Relaxed structures from a DFT study of Cl substituting for Al at the metastable form of the coincidence interface of IrAl(110) with O-terminated α-quartz SiO2(0001)

They can include metastable forms and reference structures, such as a clean host or a free molecule. Learned potentials proposed many of the starting structures, and made any amorphous part.

A periodic cell (Al62ClIr63O72Si30), relaxed in r2SCAN with the first 38 atoms held:
228
Lattice="0 8.4671 0 -14.9678 0 0 -0.5957 -0.9874 24.3808" pbc="T T T"
Al -13.239 5.797 0.033
Ir -11.657 3.868 0.146
Al -4.309 5.951 0.081
Ir -5.744 3.912 0.221
Ir -14.895 3.961 0.208
Ir -8.651 4.042 0.193
Ir -2.749 4.044 0.239
Ir -8.664 8.09 0.151
Ir -14.698 8.233 0.214
Ir -11.919 8.235 0.2
Ir -2.847 8.153 0.22
Ir -5.692 8.268 0.215
Si -12.256 1.557 21.5
Si -9.775 5.786 21.554
Si -14.774 5.717 21.72
Si -7.332 1.705 21.752
Si -2.222 1.683 21.795
Si -4.748 5.97 21.777
O -13.635 0.93 21.986
O -1.036 4.882 22.315
O -11.019 5.281 22.415
O -5.954 1.797 22.627
O -8.52 5.962 22.594
O -3.39 6.124 22.657
O -8.517 1.455 22.835
O -11.308 1.643 22.833
O -3.344 1.231 22.923
O -0.981 1.627 22.895
O -5.862 5.511 22.922
O -13.757 5.891 22.994
Al -14.227 0.885 23.607
Al -2.142 5.131 23.638
Al -4.931 0.855 23.801
Al -7.631 5.021 23.814
Al -10.921 5.033 24.148
Al -10.831 0.613 24.221
Al -1.972 0.691 24.34
Al -7.91 0.736 24.374
Al -13.24 3.756 2.095
Al -10.244 3.782 2.141
Al -10.271 8.007 2.077
Al -1.272 8.015 2.148
Ir -14.771 1.708 2.202
Ir -11.746 1.665 2.188
Ir -8.78 1.655 2.159
Ir -5.784 1.681 2.219
Ir -2.79 1.675 2.193
Al -7.268 3.793 2.179
Al -4.275 3.776 2.199
Al -1.3 3.809 2.23
Ir -14.748 5.902 2.188
Ir -11.767 5.892 2.161
Ir -8.785 5.908 2.185
Ir -5.788 5.909 2.199
Ir -2.773 5.932 2.241
Al -13.279 8.036 2.215
Al -7.265 8.002 2.171
Al -4.282 8.036 2.226
Al -10.288 1.667 4.241
Al -13.275 5.903 4.241
Al -10.267 5.901 4.235
Al -13.256 1.681 4.254
Al -7.282 1.671 4.259
Al -4.281 1.679 4.275
Al -1.293 1.683 4.254
Ir -14.746 3.786 4.31
Ir -11.769 3.785 4.288
Ir -8.779 3.765 4.29
Ir -5.788 3.79 4.311
Ir -2.791 3.797 4.314
Al -7.291 5.906 4.252
Al -4.287 5.915 4.264
Al -1.269 5.919 4.278
Ir -14.767 8.037 4.306
Ir -11.767 8.002 4.281
Ir -8.785 8.022 4.282
Ir -5.787 8.017 4.31
Ir -2.776 8.028 4.322
Ir -8.778 5.883 6.347
Ir -11.771 1.645 6.375
Ir -14.763 1.669 6.389
Ir -8.797 1.652 6.372
Ir -5.779 1.668 6.374
Ir -2.784 1.683 6.381
Al -13.255 3.791 6.447
Al -10.287 3.769 6.431
Al -7.297 3.777 6.435
Al -4.29 3.789 6.426
Al -1.27 3.793 6.413
Ir -14.759 5.913 6.383
Ir -11.773 5.895 6.352
Ir -5.782 5.898 6.378
Ir -2.783 5.903 6.379
Al -13.278 8.013 6.432
Al -10.28 8.013 6.395
Al -7.284 8.015 6.418
Al -4.269 8.028 6.425
Al -1.296 8.032 6.458
Al -10.256 5.854 8.423
Ir -8.794 7.999 8.447
Al -13.258 1.68 8.481
Al -7.283 1.658 8.454
Al -4.27 1.673 8.533
Al -1.32 1.666 8.548
Ir -14.796 3.816 8.484
Ir -11.761 3.775 8.494
Ir -8.749 3.779 8.522
Ir -5.798 3.805 8.504
Ir -2.777 3.797 8.469
Al -7.304 5.907 8.505
Al -4.256 5.927 8.496
Al -1.295 5.938 8.533
Ir -14.758 8.017 8.522
Ir -11.775 7.963 8.47
Ir -5.773 8.026 8.464
Ir -2.807 8.047 8.491
Al -10.309 1.676 8.552
Al -13.301 5.871 8.558
Ir -8.801 1.621 10.491
Ir -5.78 1.648 10.506
Ir -14.744 1.69 10.473
Ir -11.664 5.925 10.466
Ir -5.791 5.949 10.483
Ir -8.842 6.06 10.53
Al -7.314 -0.389 10.643
Ir -11.796 1.811 10.591
Ir -2.775 6.058 10.57
Ir -2.879 1.596 10.671
Al -4.207 3.885 10.654
Ir -14.817 5.998 10.655
Ir -13.192 -0.348 10.765
Ir -7.283 3.734 10.833
Ir -1.277 3.803 10.882
Al -10.451 -0.396 11.128
Al -13.383 3.788 11.144
Al -1.19 -0.333 11.334
Al -4.411 7.871 11.307
Cl -10.255 4.94 12.116
Al -7.074 5.724 12.529
Al -4.56 1.631 12.623
Al -10.078 1.779 12.568
Al -13.069 6.145 12.555
Al -1.1 2.249 12.845
Al -1.906 5.266 12.802
O -10.447 0.024 12.98
O -13.149 4.32 12.96
O -4.805 -0.098 13.134
O -1.09 0.327 13.113
O -7.548 4.116 13.071
O -2.252 3.752 13.753
O -6.833 6.78 13.845
O -12.289 6.801 13.934
O -14.774 2.514 13.986
O -9.489 2.514 13.984
O -2.006 6.525 13.993
O -4.528 2.538 14.058
Si -11.21 -0.563 14.341
Si -5.837 -0.558 14.362
Si -8.431 3.648 14.375
Si -13.76 3.672 14.376
Si -1.351 -0.571 14.491
Si -3.514 3.529 14.784
O -6.682 0.719 14.87
O -11.953 0.697 15.009
O -14.523 4.949 15.027
O -9.201 4.934 14.97
O -4.292 4.895 15.136
O -2.265 0.449 15.359
O -12.612 3.166 15.41
O -10.066 7.363 15.352
O -15.053 7.48 15.443
O -7.387 3.158 15.508
O -4.941 7.398 15.599
Si -6.944 1.734 16.106
O -2.86 2.921 16.126
Si -9.517 6.034 16.096
Si -12.095 1.814 16.159
Si -14.592 6.092 16.169
Si -4.528 6.005 16.288
Si -2.245 1.501 16.585
O -10.66 2.03 16.871
O -13.154 6.295 16.858
O -8.165 6.34 16.934
O -5.588 1.938 16.96
O -8.126 1.181 17.059
O -0.757 1.745 17.119
O -10.647 5.485 17.112
O -3.166 6.255 17.091
O -13.149 1.312 17.287
O -5.671 5.54 17.325
O -0.664 5.593 17.316
O -3.213 0.962 17.755
Si -9.52 1.416 17.843
Si -12.038 5.73 17.885
Si -7.121 5.729 18.003
Si -14.511 1.458 18.136
Si -2.045 5.772 18.129
Si -4.68 1.467 18.203
O -9.951 -0.019 18.449
O -12.484 4.318 18.529
O -7.581 4.283 18.548
O -5.382 0.213 18.904
O -2.52 4.413 18.878
O -14.847 0.114 18.977
O -9.322 2.432 19.084
O -11.874 6.808 19.073
O -14.406 2.681 19.183
O -4.516 2.691 19.245
O -7.038 6.71 19.294
O -1.897 6.907 19.257
Si -10.853 -0.569 19.677
Si -8.479 3.637 19.725
Si -13.343 3.748 19.773
Si -3.544 3.765 19.944
Si -6.252 -0.551 20.003
Si -0.943 -0.515 20.018
O -11.638 0.671 20.311
O -9.447 4.741 20.36
O -14.14 4.968 20.451
O -4.51 4.871 20.63
O -7.273 0.458 20.723
O -1.927 0.612 20.651
O -9.974 7.226 20.844
O -12.414 3.046 20.882
O -7.526 3.07 20.915
O -2.677 3.048 21.113
O -5.22 7.356 21.129
O -15.183 7.198 21.232

A periodic cell (Al62ClIr63O72Si30), relaxed in r2SCAN with the first 38 atoms held:
228
Lattice="0 8.4671 0 -14.9678 0 0 -0.5957 -0.9874 24.3808" pbc="T T T"
Al -13.239 5.797 0.033
Ir -11.657 3.868 0.146
Al -4.309 5.951 0.081
Ir -5.744 3.912 0.221
Ir -14.895 3.961 0.208
Ir -8.651 4.042 0.193
Ir -2.749 4.044 0.239
Ir -8.664 8.09 0.151
Ir -14.698 8.233 0.214
Ir -11.919 8.235 0.2
Ir -2.847 8.153 0.22
Ir -5.692 8.268 0.215
Si -12.256 1.557 21.5
Si -9.775 5.786 21.554
Si -14.774 5.717 21.72
Si -7.332 1.705 21.752
Si -2.222 1.683 21.795
Si -4.748 5.97 21.777
O -13.635 0.93 21.986
O -1.036 4.882 22.315
O -11.019 5.281 22.415
O -5.954 1.797 22.627
O -8.52 5.962 22.594
O -3.39 6.124 22.657
O -8.517 1.455 22.835
O -11.308 1.643 22.833
O -3.344 1.231 22.923
O -0.981 1.627 22.895
O -5.862 5.511 22.922
O -13.757 5.891 22.994
Al -14.227 0.885 23.607
Al -2.142 5.131 23.638
Al -4.931 0.855 23.801
Al -7.631 5.021 23.814
Al -10.921 5.033 24.148
Al -10.831 0.613 24.221
Al -1.972 0.691 24.34
Al -7.91 0.736 24.374
Al -13.249 3.76 2.092
Al -10.243 3.787 2.134
Al -10.273 8.011 2.074
Ir -14.781 1.708 2.204
Ir -11.752 1.669 2.18
Ir -8.779 1.659 2.151
Ir -5.779 1.682 2.219
Ir -2.791 1.674 2.199
Al -7.262 3.796 2.177
Al -4.271 3.775 2.202
Al -1.308 3.809 2.234
Ir -14.756 5.902 2.19
Ir -11.772 5.899 2.156
Ir -8.783 5.914 2.178
Ir -5.783 5.908 2.202
Ir -2.775 5.93 2.248
Al -13.288 8.038 2.215
Al -7.26 8.004 2.169
Al -4.279 8.036 2.228
Al -1.277 8.015 2.151
Al -13.268 1.685 4.245
Al -10.291 1.675 4.221
Al -13.29 5.911 4.24
Al -10.269 5.912 4.226
Al -7.29 5.911 4.245
Al -7.275 1.675 4.252
Al -4.277 1.678 4.284
Al -1.303 1.683 4.269
Ir -14.763 3.788 4.316
Ir -11.777 3.799 4.265
Ir -8.775 3.776 4.272
Ir -5.778 3.789 4.316
Ir -2.795 3.793 4.337
Al -4.282 5.914 4.274
Al -1.278 5.919 4.29
Ir -14.777 8.039 4.31
Ir -11.775 8.01 4.273
Ir -8.786 8.032 4.27
Ir -5.783 8.016 4.31
Ir -2.779 8.025 4.333
Ir -11.775 1.666 6.342
Ir -8.795 1.68 6.341
Ir -11.788 5.91 6.343
Ir -8.779 5.897 6.333
Ir -14.77 1.668 6.393
Ir -5.774 1.655 6.379
Ir -2.794 1.669 6.41
Al -13.271 3.798 6.405
Al -10.291 3.788 6.378
Al -7.255 3.785 6.418
Ir -14.774 5.919 6.396
Ir -5.782 5.902 6.374
Ir -2.788 5.905 6.403
Al -13.289 8.023 6.433
Al -10.289 8.027 6.373
Al -7.293 8.024 6.405
Al -4.262 8.025 6.449
Al -4.294 3.783 6.475
Al -1.3 3.792 6.461
Al -1.302 8.029 6.484
Al -7.309 1.669 8.429
Ir -11.751 3.796 8.436
Al -10.288 5.922 8.402
Ir -8.82 8.038 8.419
Al -13.238 1.702 8.472
Al -10.314 1.679 8.504
Ir -14.748 3.821 8.466
Ir -8.771 3.816 8.452
Ir -5.841 3.801 8.54
Ir -2.771 3.791 8.52
Al -7.294 5.921 8.491
Al -4.279 5.874 8.5
Ir -14.755 8.024 8.546
Ir -11.784 8.026 8.459
Ir -5.793 8.019 8.456
Ir -2.802 8.039 8.537
Al -4.295 1.704 8.59
Al -1.3 1.673 8.562
Al -13.316 5.904 8.558
Al -1.313 5.921 8.602
Ir -8.833 1.6 10.486
Ir -14.645 1.685 10.489
Ir -5.892 1.679 10.504
Ir -11.729 5.807 10.457
Ir -5.798 6.047 10.505
Ir -8.846 6.054 10.479
Al -7.316 -0.377 10.623
Ir -11.747 1.763 10.595
Al -10.16 3.834 10.646
Ir -2.882 6.103 10.604
Ir -2.863 1.666 10.666
Ir -14.843 5.96 10.718
Ir -13.212 -0.43 10.821
Ir -1.214 3.723 10.833
Ir -7.409 3.791 10.86
Al -4.405 -0.4 11.207
Al -13.237 3.755 11.205
Al -10.492 7.919 11.195
Al -1.262 -0.317 11.279
Cl -4.407 4.999 12.147
Al -7.446 5.831 12.508
Al -10.064 1.659 12.594
Al -4.587 1.761 12.581
Al -12.932 6.075 12.591
Al -1.7 5.214 12.771
Al -1.097 2.253 12.872
O -10.404 -0.056 13.04
O -13.085 4.265 13.016
O -4.837 -0.012 13.056
O -1.11 0.34 13.075
O -7.54 4.158 13.09
O -6.914 6.895 13.728
O -2.148 3.729 13.754
O -9.543 2.575 13.929
O -1.946 6.499 13.915
O -14.732 2.464 13.988
O -12.214 6.719 14.011
O -4.441 2.528 14.089
Si -5.854 -0.515 14.275
Si -13.739 3.627 14.411
Si -8.462 3.673 14.358
Si -11.193 7.876 14.404
Si -1.321 7.875 14.441
Si -3.414 3.516 14.797
O -6.664 0.761 14.853
O -9.23 4.997 14.893
O -11.962 0.684 15.011
O -14.527 4.905 15.032
O -4.178 4.863 15.211
O -2.242 0.378 15.357
O -15.007 7.458 15.375
O -12.614 3.142 15.476
O -7.459 3.165 15.519
O -10.054 7.404 15.45
O -4.961 7.352 15.478
Si -6.938 1.752 16.1
O -2.742 2.884 16.115
Si -9.522 6.026 16.104
Si -14.592 6.08 16.144
Si -12.075 1.783 16.187
Si -4.513 6.026 16.268
Si -2.205 1.439 16.577
O -10.62 1.999 16.855
O -5.576 1.972 16.944
O -13.165 6.273 16.861
O -8.166 6.292 16.934
O -8.089 1.164 17.074
O -0.713 1.634 17.119
O -10.655 5.439 17.093
O -3.196 6.36 17.122
O -13.096 1.27 17.338
O -5.666 5.561 17.296
O -0.702 5.623 17.272
O -3.213 0.951 17.735
Si -9.487 1.405 17.848
Si -12.037 5.716 17.879
Si -7.101 5.723 18.002
Si -2.064 5.811 18.117
Si -14.475 1.423 18.16
Si -4.672 1.479 18.184
O -9.92 -0.021 18.468
O -12.478 4.312 18.539
O -7.539 4.277 18.566
O -5.384 0.23 18.888
O -2.541 4.444 18.854
O -14.795 0.099 19.033
O -11.855 6.81 19.049
O -9.306 2.443 19.073
O -14.409 2.683 19.167
O -4.5 2.695 19.233
O -7.029 6.72 19.28
O -1.87 6.912 19.268
Si -10.847 -0.567 19.677
Si -8.465 3.643 19.727
Si -13.35 3.747 19.774
Si -3.537 3.774 19.934
Si -6.244 -0.542 19.991
Si -0.927 -0.513 20.041
O -11.639 0.673 20.306
O -9.438 4.75 20.352
O -14.148 4.974 20.442
O -4.509 4.866 20.634
O -7.267 0.463 20.718
O -1.923 0.613 20.651
O -12.426 3.047 20.887
O -7.528 3.075 20.926
O -9.983 7.228 20.854
O -2.664 3.048 21.097
O -5.215 7.355 21.117
O -15.188 7.204 21.266

A periodic cell (Al62ClIr63O72Si30), relaxed in r2SCAN with the first 38 atoms held:
228
Lattice="0 8.4671 0 -14.9678 0 0 -0.5957 -0.9874 24.3808" pbc="T T T"
Al -13.239 5.797 0.033
Ir -11.657 3.868 0.146
Al -4.309 5.951 0.081
Ir -5.744 3.912 0.221
Ir -14.895 3.961 0.208
Ir -8.651 4.042 0.193
Ir -2.749 4.044 0.239
Ir -8.664 8.09 0.151
Ir -14.698 8.233 0.214
Ir -11.919 8.235 0.2
Ir -2.847 8.153 0.22
Ir -5.692 8.268 0.215
Si -12.256 1.557 21.5
Si -9.775 5.786 21.554
Si -14.774 5.717 21.72
Si -7.332 1.705 21.752
Si -2.222 1.683 21.795
Si -4.748 5.97 21.777
O -13.635 0.93 21.986
O -1.036 4.882 22.315
O -11.019 5.281 22.415
O -5.954 1.797 22.627
O -8.52 5.962 22.594
O -3.39 6.124 22.657
O -8.517 1.455 22.835
O -11.308 1.643 22.833
O -3.344 1.231 22.923
O -0.981 1.627 22.895
O -5.862 5.511 22.922
O -13.757 5.891 22.994
Al -14.227 0.885 23.607
Al -2.142 5.131 23.638
Al -4.931 0.855 23.801
Al -7.631 5.021 23.814
Al -10.921 5.033 24.148
Al -10.831 0.613 24.221
Al -1.972 0.691 24.34
Al -7.91 0.736 24.374
Al -13.244 3.757 2.086
Al -10.241 3.784 2.134
Al -10.267 8.008 2.082
Al -1.28 8.014 2.15
Ir -14.779 1.707 2.198
Ir -11.746 1.665 2.179
Ir -8.778 1.653 2.157
Ir -5.785 1.677 2.222
Ir -2.796 1.671 2.194
Al -7.264 3.793 2.176
Al -4.276 3.773 2.198
Al -1.309 3.807 2.227
Ir -14.755 5.903 2.18
Ir -11.765 5.896 2.155
Ir -8.781 5.91 2.187
Ir -5.787 5.908 2.207
Ir -2.782 5.93 2.244
Al -13.281 8.036 2.215
Al -7.264 8 2.178
Al -4.287 8.033 2.233
Al -13.263 1.68 4.238
Al -10.288 1.664 4.228
Al -13.281 5.909 4.224
Al -10.26 5.91 4.236
Al -7.278 1.662 4.259
Al -4.283 1.669 4.283
Al -1.305 1.677 4.254
Ir -14.757 3.787 4.295
Ir -11.772 3.793 4.262
Ir -8.776 3.767 4.277
Ir -5.784 3.784 4.314
Ir -2.798 3.791 4.318
Al -7.291 5.909 4.26
Al -4.294 5.914 4.278
Al -1.28 5.919 4.271
Ir -14.776 8.037 4.298
Ir -11.765 8.006 4.277
Ir -8.782 8.02 4.296
Ir -5.79 8.009 4.333
Ir -2.787 8.022 4.333
Ir -11.777 1.66 6.339
Ir -11.786 5.907 6.333
Ir -14.772 1.664 6.375
Ir -8.793 1.662 6.352
Ir -5.782 1.656 6.385
Ir -2.793 1.669 6.392
Al -13.278 3.79 6.394
Al -10.29 3.778 6.377
Al -7.27 3.773 6.414
Al -4.294 3.779 6.438
Al -1.277 3.785 6.409
Ir -14.769 5.915 6.366
Ir -8.766 5.878 6.366
Ir -5.796 5.887 6.409
Ir -2.784 5.898 6.384
Al -13.282 8.023 6.418
Al -10.272 8.019 6.422
Al -7.29 8.011 6.472
Al -4.291 8.02 6.476
Al -1.301 8.029 6.463
Ir -11.768 3.789 8.415
Al -10.301 5.893 8.389
Al -10.323 1.649 8.504
Al -7.296 1.596 8.46
Al -13.265 1.698 8.467
Ir -8.779 3.744 8.454
Ir -5.8 3.743 8.527
Ir -14.782 3.803 8.46
Ir -2.77 3.774 8.474
Al -13.313 5.888 8.504
Al -4.244 5.899 8.471
Al -1.288 5.926 8.532
Ir -14.749 8.025 8.519
Ir -11.812 8.03 8.467
Ir -8.831 8.014 8.497
Ir -5.768 8.013 8.54
Ir -2.79 8.039 8.513
Al -4.29 1.644 8.571
Al -1.308 1.662 8.551
Al -7.299 5.912 8.581
Ir -11.766 5.831 10.432
Ir -14.713 1.688 10.488
Ir -8.805 1.75 10.488
Ir -5.67 5.93 10.485
Ir -8.969 6.093 10.486
Ir -11.78 1.801 10.583
Ir -5.869 1.793 10.554
Al -4.177 3.838 10.648
Al -10.21 3.868 10.598
Ir -14.784 5.945 10.588
Ir -2.773 6.036 10.563
Ir -2.867 1.579 10.683
Ir -7.365 3.988 10.802
Ir -13.272 -0.408 10.872
Ir -1.228 3.808 10.882
Al -13.318 3.772 11.207
Al -10.591 7.966 11.175
Al -1.17 -0.365 11.316
Al -4.388 7.894 11.252
Cl -7.418 0.77 12.101
Al -7.246 5.933 12.443
Al -4.41 1.636 12.633
Al -10.34 1.754 12.594
Al -12.87 6.09 12.588
Al -1.105 2.231 12.842
Al -1.941 5.247 12.798
O -10.402 -0.008 13.019
O -13.152 4.305 13.017
O -7.645 4.273 12.996
O -4.779 -0.078 13.094
O -1.064 0.3 13.099
O -2.272 3.739 13.745
O -9.64 2.678 13.834
O -6.769 6.772 13.847
O -14.802 2.505 14.009
O -1.985 6.509 13.986
O -12.162 6.718 14.02
O -4.521 2.506 14.087
Si -8.51 3.727 14.275
Si -11.156 -0.572 14.395
Si -5.781 -0.557 14.352
Si -13.794 3.661 14.417
Si -1.332 -0.585 14.483
Si -3.513 3.515 14.798
O -6.627 0.68 14.938
O -9.245 5.01 14.925
O -11.945 0.708 14.98
O -14.551 4.932 15.073
O -4.294 4.874 15.149
O -2.248 0.45 15.334
O -12.646 3.15 15.447
O -7.473 3.126 15.365
O -10.017 7.442 15.448
O -15.045 7.472 15.454
O -4.852 7.393 15.562
Si -6.966 1.769 16.074
O -2.832 2.921 16.131
Si -9.5 6.059 16.116
Si -12.114 1.794 16.166
Si -14.583 6.093 16.194
Si -4.494 6.005 16.282
Si -2.258 1.482 16.579
O -10.683 2.016 16.877
O -13.131 6.297 16.856
O -8.131 6.317 16.933
O -8.143 1.224 17.04
O -5.639 2.05 16.965
O -10.624 5.491 17.127
O -3.123 6.236 17.075
O -0.784 1.701 17.156
O -13.167 1.261 17.278
O -5.637 5.573 17.336
O -0.626 5.607 17.37
O -3.281 0.946 17.701
Si -9.524 1.426 17.843
Si -12.023 5.734 17.891
Si -7.091 5.726 18.011
Si -14.514 1.434 18.147
Si -2.029 5.771 18.146
Si -4.724 1.5 18.175
O -9.928 -0.012 18.463
O -12.471 4.324 18.537
O -7.551 4.276 18.549
O -5.443 0.249 18.871
O -2.509 4.415 18.893
O -14.832 0.098 19.004
O -9.33 2.453 19.076
O -11.864 6.817 19.073
O -14.391 2.677 19.168
O -4.503 2.692 19.243
O -7.033 6.703 19.305
O -1.912 6.915 19.269
Si -10.843 -0.561 19.682
Si -8.469 3.644 19.72
Si -13.34 3.75 19.772
Si -3.541 3.766 19.949
Si -6.253 -0.544 19.997
Si -0.947 -0.518 20.03
O -11.634 0.68 20.306
O -9.434 4.753 20.353
O -14.145 4.968 20.446
O -1.928 0.619 20.646
O -4.513 4.866 20.634
O -7.276 0.448 20.738
O -12.42 3.049 20.888
O -7.526 3.067 20.911
O -9.977 7.231 20.855
O -2.677 3.051 21.121
O -5.202 7.358 21.108
O -15.192 7.199 21.247

A periodic cell (Al62ClIr63O72Si30), relaxed in r2SCAN with the first 38 atoms held:
228
Lattice="0 8.4671 0 -14.9678 0 0 -0.5957 -0.9874 24.3808" pbc="T T T"
Al -13.239 5.797 0.033
Ir -11.657 3.868 0.146
Al -4.309 5.951 0.081
Ir -5.744 3.912 0.221
Ir -14.895 3.961 0.208
Ir -8.651 4.042 0.193
Ir -2.749 4.044 0.239
Ir -8.664 8.09 0.151
Ir -14.698 8.233 0.214
Ir -11.919 8.235 0.2
Ir -2.847 8.153 0.22
Ir -5.692 8.268 0.215
Si -12.256 1.557 21.5
Si -9.775 5.786 21.554
Si -14.774 5.717 21.72
Si -7.332 1.705 21.752
Si -2.222 1.683 21.795
Si -4.748 5.97 21.777
O -13.635 0.93 21.986
O -1.036 4.882 22.315
O -11.019 5.281 22.415
O -5.954 1.797 22.627
O -8.52 5.962 22.594
O -3.39 6.124 22.657
O -8.517 1.455 22.835
O -11.308 1.643 22.833
O -3.344 1.231 22.923
O -0.981 1.627 22.895
O -5.862 5.511 22.922
O -13.757 5.891 22.994
Al -14.227 0.885 23.607
Al -2.142 5.131 23.638
Al -4.931 0.855 23.801
Al -7.631 5.021 23.814
Al -10.921 5.033 24.148
Al -10.831 0.613 24.221
Al -1.972 0.691 24.34
Al -7.91 0.736 24.374
Ir -8.775 1.663 2.146
Al -13.241 3.765 2.091
Al -10.24 3.792 2.129
Al -10.268 8.016 2.073
Al -1.268 8.021 2.149
Ir -14.768 1.713 2.201
Ir -11.745 1.672 2.177
Ir -5.771 1.688 2.212
Ir -2.779 1.677 2.195
Al -7.257 3.803 2.171
Al -4.261 3.781 2.195
Al -1.297 3.814 2.23
Ir -14.745 5.907 2.189
Ir -11.764 5.902 2.153
Ir -8.778 5.918 2.174
Ir -5.775 5.916 2.196
Ir -2.763 5.938 2.244
Al -13.278 8.042 2.213
Al -7.256 8.01 2.163
Al -4.271 8.042 2.225
Al -13.251 1.691 4.245
Al -10.28 1.68 4.217
Al -7.269 1.684 4.236
Al -13.269 5.916 4.237
Al -10.259 5.919 4.223
Al -7.281 5.921 4.233
Al -4.261 1.688 4.273
Al -1.282 1.691 4.261
Ir -14.742 3.795 4.313
Ir -11.763 3.803 4.265
Ir -8.771 3.784 4.26
Ir -5.767 3.801 4.295
Ir -2.776 3.802 4.32
Al -4.266 5.924 4.265
Al -1.261 5.925 4.287
Ir -14.757 8.045 4.308
Ir -11.759 8.017 4.272
Ir -8.774 8.038 4.266
Ir -5.774 8.03 4.3
Ir -2.76 8.034 4.333
Ir -11.752 1.674 6.341
Ir -8.782 1.687 6.332
Ir -11.763 5.914 6.344
Ir -8.762 5.902 6.326
Ir -14.743 1.677 6.393
Ir -5.767 1.684 6.352
Ir -2.764 1.698 6.398
Al -13.246 3.805 6.418
Al -10.273 3.795 6.381
Al -7.263 3.797 6.372
Al -4.269 3.8 6.436
Al -1.261 3.8 6.448
Ir -14.742 5.925 6.39
Ir -5.774 5.91 6.354
Ir -2.762 5.893 6.397
Al -13.264 8.03 6.434
Al -10.264 8.033 6.373
Al -7.275 8.033 6.401
Al -4.255 8.033 6.414
Al -1.264 8.037 6.471
Al -7.298 1.672 8.418
Ir -11.713 3.803 8.445
Al -10.237 5.926 8.408
Ir -11.744 8.026 8.442
Ir -8.787 8.047 8.417
Ir -5.778 8.045 8.442
Ir -2.788 8.024 8.444
Al -13.202 1.709 8.472
Al -10.285 1.681 8.516
Al -4.289 1.667 8.495
Ir -14.738 3.831 8.486
Ir -8.727 3.814 8.451
Ir -5.82 3.819 8.483
Ir -2.782 3.789 8.528
Al -7.278 5.947 8.494
Al -4.293 5.941 8.463
Al -1.254 1.669 8.564
Al -13.275 5.906 8.563
Al -1.249 5.943 8.57
Ir -14.707 8.033 8.558
Ir -8.796 1.593 10.493
Ir -2.874 1.619 10.521
Ir -14.593 1.732 10.501
Ir -5.828 1.719 10.456
Ir -11.658 5.813 10.454
Ir -2.844 5.891 10.486
Ir -5.796 5.969 10.477
Ir -8.798 6.088 10.496
Ir -11.712 1.801 10.613
Al -7.213 -0.367 10.662
Al -4.317 3.82 10.698
Al -10.061 3.851 10.667
Ir -14.777 5.926 10.705
Ir -7.339 3.815 10.837
Ir -13.064 -0.409 10.856
Ir -1.255 3.71 10.859
Al -13.214 3.79 11.243
Al -10.415 7.93 11.244
Al -0.536 -0.299 11.592
Cl -2.988 7.975 11.601
Al -7.281 5.764 12.545
Al -4.938 1.495 12.649
Al -10.046 1.682 12.607
Al -12.866 6.139 12.595
Al -1.652 5.236 12.749
Al -0.901 2.339 12.926
O -12.999 4.339 13.042
O -10.341 -0.035 13.078
O -7.564 4.125 13.143
O -0.878 0.441 13.255
O -5.07 -0.003 13.436
O -4.465 2.701 13.761
O -2.096 3.777 13.765
O -1.799 6.55 13.879
O -7.053 6.783 13.892
O -9.587 2.591 13.961
O -12.177 6.776 14.036
O -14.614 2.575 14.083
Si -11.142 -0.551 14.446
Si -8.505 3.684 14.405
Si -6.081 -0.58 14.523
Si -1.264 -0.559 14.537
Si -13.619 3.742 14.468
Si -3.472 3.557 14.661
O -9.3 4.983 14.949
O -11.91 0.736 15.035
O -6.979 0.652 15.082
O -4.228 4.917 15.098
O -14.427 5.005 15.079
O -2.296 0.347 15.383
O -12.498 3.234 15.517
O -10.028 7.426 15.51
O -15.01 7.512 15.541
O -7.53 3.16 15.589
O -5.206 7.294 15.754
O -2.93 2.836 15.998
Si -12.07 1.828 16.213
Si -7.048 1.765 16.236
Si -9.502 6.036 16.152
Si -14.558 6.115 16.244
Si -4.574 5.935 16.313
Si -2.288 1.469 16.552
O -8.105 6.256 16.938
O -10.655 2.012 16.965
O -5.609 1.971 16.95
O -13.135 6.324 16.957
O -0.802 1.755 17.087
O -3.199 6.261 17.084
O -10.617 5.485 17.187
O -13.183 1.32 17.279
O -8.11 1.272 17.338
O -0.682 5.589 17.329
O -5.636 5.329 17.381
O -3.243 0.983 17.751
Si -12.018 5.705 17.949
Si -9.565 1.413 17.992
Si -7.088 5.628 18.026
Si -14.558 1.46 18.112
Si -2.079 5.769 18.123
Si -4.715 1.473 18.197
O -9.976 -0.062 18.499
O -12.494 4.278 18.532
O -7.629 4.203 18.562
O -2.559 4.397 18.85
O -14.898 0.109 18.943
O -5.409 0.201 18.876
O -14.443 2.671 19.177
O -11.867 6.736 19.179
O -9.449 2.414 19.256
O -4.547 2.671 19.271
O -6.997 6.648 19.295
O -1.929 6.888 19.268
Si -10.87 -0.597 19.734
Si -8.521 3.619 19.769
Si -13.369 3.728 19.773
Si -3.562 3.753 19.94
Si -6.256 -0.569 19.99
Si -0.965 -0.526 20.01
O -11.666 0.659 20.311
O -9.454 4.781 20.342
O -14.152 4.955 20.45
O -4.513 4.864 20.637
O -7.267 0.458 20.714
O -1.939 0.599 20.66
O -12.431 3.04 20.882
O -9.971 7.256 20.911
O -7.542 3.087 20.95
O -2.672 3.044 21.101
O -5.217 7.357 21.123
O -15.178 7.194 21.214
